Relaxed crystal structures

Mg2TiO2N (I4/mmm), relaxed in r2SCAN+rVV10:
{"group": "I4/mmm", "cell": {"a": 2.949, "c": 12.927}, "sites": [["Ti", "2a", 0, 0, 0], ["N", "2b", 0, 0, 0.5], ["O", "4e", 0, 0, 0.1696], ["Mg", "4e", 0, 0, 0.3323]]}

Mg4CrO4N (I4/mmm), relaxed in r2SCAN+rVV10:
{"group": "I4/mmm", "cell": {"a": 2.947, "c": 21.014}, "sites": [["Cr", "2a", 0, 0, 0], ["N", "2b", 0, 0, 0.5], ["O", "4e", 0, 0, 0.1003], ["Mg", "4e", 0, 0, 0.2001], ["O", "4e", 0, 0, 0.3], ["Mg", "4e", 0, 0, 0.4003]]}

Mg4MnO4N (I4/mmm), relaxed in r2SCAN+rVV10:
{"group": "I4/mmm", "cell": {"a": 2.93, "c": 21.52}, "sites": [["Mn", "2a", 0, 0, 0], ["N", "2b", 0, 0, 0.5], ["O", "4e", 0, 0, 0.1034], ["Mg", "4e", 0, 0, 0.2011], ["O", "4e", 0, 0, 0.2991], ["Mg", "4e", 0, 0, 0.3976]]}

Mg2Ti7O2N7 (I4/mmm), relaxed in r2SCAN+rVV10:
{"group": "I4/mmm", "cell": {"a": 2.976, "c": 38.271}, "sites": [["Ti", "2a", 0, 0, 0], ["N", "2b", 0, 0, 0.5], ["N", "4e", 0, 0, 0.0553], ["Ti", "4e", 0, 0, 0.1108], ["N", "4e", 0, 0, 0.1668], ["Mg", "4e", 0, 0, 0.2226], ["O", "4e", 0, 0, 0.2773], ["Ti", "4e", 0, 0, 0.336], ["N", "4e", 0, 0, 0.3895], ["Ti", "4e", 0, 0, 0.4447]]}

Mg2Ti7C7O2 (I4/mmm), relaxed in r2SCAN+rVV10:
{"group": "I4/mmm", "cell": {"a": 3.034, "c": 39.078}, "sites": [["Ti", "2a", 0, 0, 0], ["C", "2b", 0, 0, 0.5], ["C", "4e", 0, 0, 0.0556], ["Ti", "4e", 0, 0, 0.1109], ["C", "4e", 0, 0, 0.1665], ["Mg", "4e", 0, 0, 0.2235], ["O", "4e", 0, 0, 0.2765], ["Ti", "4e", 0, 0, 0.3339], ["C", "4e", 0, 0, 0.3887], ["Ti", "4e", 0, 0, 0.4445]]}

Mg2Sc2Ti5O2N7 (I4/mmm), relaxed in r2SCAN+rVV10:
{"group": "I4/mmm", "cell": {"a": 3.027, "c": 38.591}, "sites": [["Ti", "2a", 0, 0, 0], ["N", "2b", 0, 0, 0.5], ["N", "4e", 0, 0, 0.0543], ["Ti", "4e", 0, 0, 0.1084], ["N", "4e", 0, 0, 0.1656], ["Mg", "4e", 0, 0, 0.2229], ["O", "4e", 0, 0, 0.2765], ["Sc", "4e", 0, 0, 0.3344], ["N", "4e", 0, 0, 0.3909], ["Ti", "4e", 0, 0, 0.4451]]}

Li2Mg3Ti5O3N5F2 (P4/mmm), relaxed in r2SCAN+rVV10:
{"group": "P4/mmm", "cell": {"a": 2.958, "c": 21.01}, "sites": [["Ti", "1a", 0, 0, 0], ["N", "1c", 0.5, 0.5, 0], ["N", "2g", 0, 0, 0.1006], ["Ti", "2h", 0.5, 0.5, 0.1016], ["Ti", "2g", 0, 0, 0.1986], ["N", "2h", 0.5, 0.5, 0.2036], ["O", "2g", 0, 0, 0.3066], ["Mg", "2h", 0.5, 0.5, 0.3048], ["Li", "2g", 0, 0, 0.4031], ["F", "2h", 0.5, 0.5, 0.4027], ["O", "1b", 0, 0, 0.5], ["Mg", "1d", 0.5, 0.5, 0.5]]}

Li2Mg3Ti5O3N5F2 (P4/mmm), relaxed in r2SCAN:
{"group": "P4/mmm", "cell": {"a": 2.963, "c": 21.061}, "sites": [["Ti", "1a", 0, 0, 0], ["N", "1c", 0.5, 0.5, 0], ["N", "2g", 0, 0, 0.1005], ["Ti", "2h", 0.5, 0.5, 0.1015], ["Ti", "2g", 0, 0, 0.1984], ["N", "2h", 0.5, 0.5, 0.2033], ["O", "2g", 0, 0, 0.3064], ["Mg", "2h", 0.5, 0.5, 0.3046], ["Li", "2g", 0, 0, 0.403], ["F", "2h", 0.5, 0.5, 0.4027], ["O", "1b", 0, 0, 0.5], ["Mg", "1d", 0.5, 0.5, 0.5]]}

Li2Mg5Ti3O5N3F2 (P4/mmm), relaxed in r2SCAN:
{"group": "P4/mmm", "cell": {"a": 2.957, "c": 21.007}, "sites": [["Ti", "1a", 0, 0, 0], ["N", "1c", 0.5, 0.5, 0], ["N", "2g", 0, 0, 0.1028], ["Ti", "2h", 0.5, 0.5, 0.0967], ["Mg", "2g", 0, 0, 0.2041], ["O", "2h", 0.5, 0.5, 0.2057], ["F", "2g", 0, 0, 0.3025], ["Li", "2h", 0.5, 0.5, 0.3026], ["Mg", "2g", 0, 0, 0.4007], ["O", "2h", 0.5, 0.5, 0.3993], ["O", "1b", 0, 0, 0.5], ["Mg", "1d", 0.5, 0.5, 0.5]]}

Li2Mg5Ti3O5N3F2 (P4/mmm), relaxed in r2SCAN+rVV10:
{"group": "P4/mmm", "cell": {"a": 2.952, "c": 20.949}, "sites": [["Ti", "1a", 0, 0, 0], ["N", "1c", 0.5, 0.5, 0], ["N", "2g", 0, 0, 0.103], ["Ti", "2h", 0.5, 0.5, 0.0969], ["Mg", "2g", 0, 0, 0.2043], ["O", "2h", 0.5, 0.5, 0.2058], ["F", "2g", 0, 0, 0.3025], ["Li", "2h", 0.5, 0.5, 0.3026], ["Mg", "2g", 0, 0, 0.4006], ["O", "2h", 0.5, 0.5, 0.3992], ["O", "1b", 0, 0, 0.5], ["Mg", "1d", 0.5, 0.5, 0.5]]}

Li2Mg5Ti3O5N3F2 (P4mm), relaxed in r2SCAN+rVV10:
{"group": "P4mm", "cell": {"a": 2.956, "c": 20.87}, "sites": [["Ti", "1a", 0, 0, 0], ["N", "1a", 0, 0, 0.1034], ["Mg", "1a", 0, 0, 0.2057], ["O", "1a", 0, 0, 0.3066], ["Li", "1a", 0, 0, 0.4017], ["F", "1a", 0, 0, 0.4951], ["Mg", "1a", 0, 0, 0.594], ["O", "1a", 0, 0, 0.6939], ["Mg", "1a", 0, 0, 0.7944], ["N", "1a", 0, 0, 0.8966], ["N", "1b", 0.5, 0.5, 0], ["Ti", "1b", 0.5, 0.5, 0.0971], ["O", "1b", 0.5, 0.5, 0.2055], ["Mg", "1b", 0.5, 0.5, 0.3054], ["F", "1b", 0.5, 0.5, 0.4042], ["Li", "1b", 0.5, 0.5, 0.4976], ["O", "1b", 0.5, 0.5, 0.5928], ["Mg", "1b", 0.5, 0.5, 0.6937], ["O", "1b", 0.5, 0.5, 0.7943], ["Ti", "1b", 0.5, 0.5, 0.9029]]}
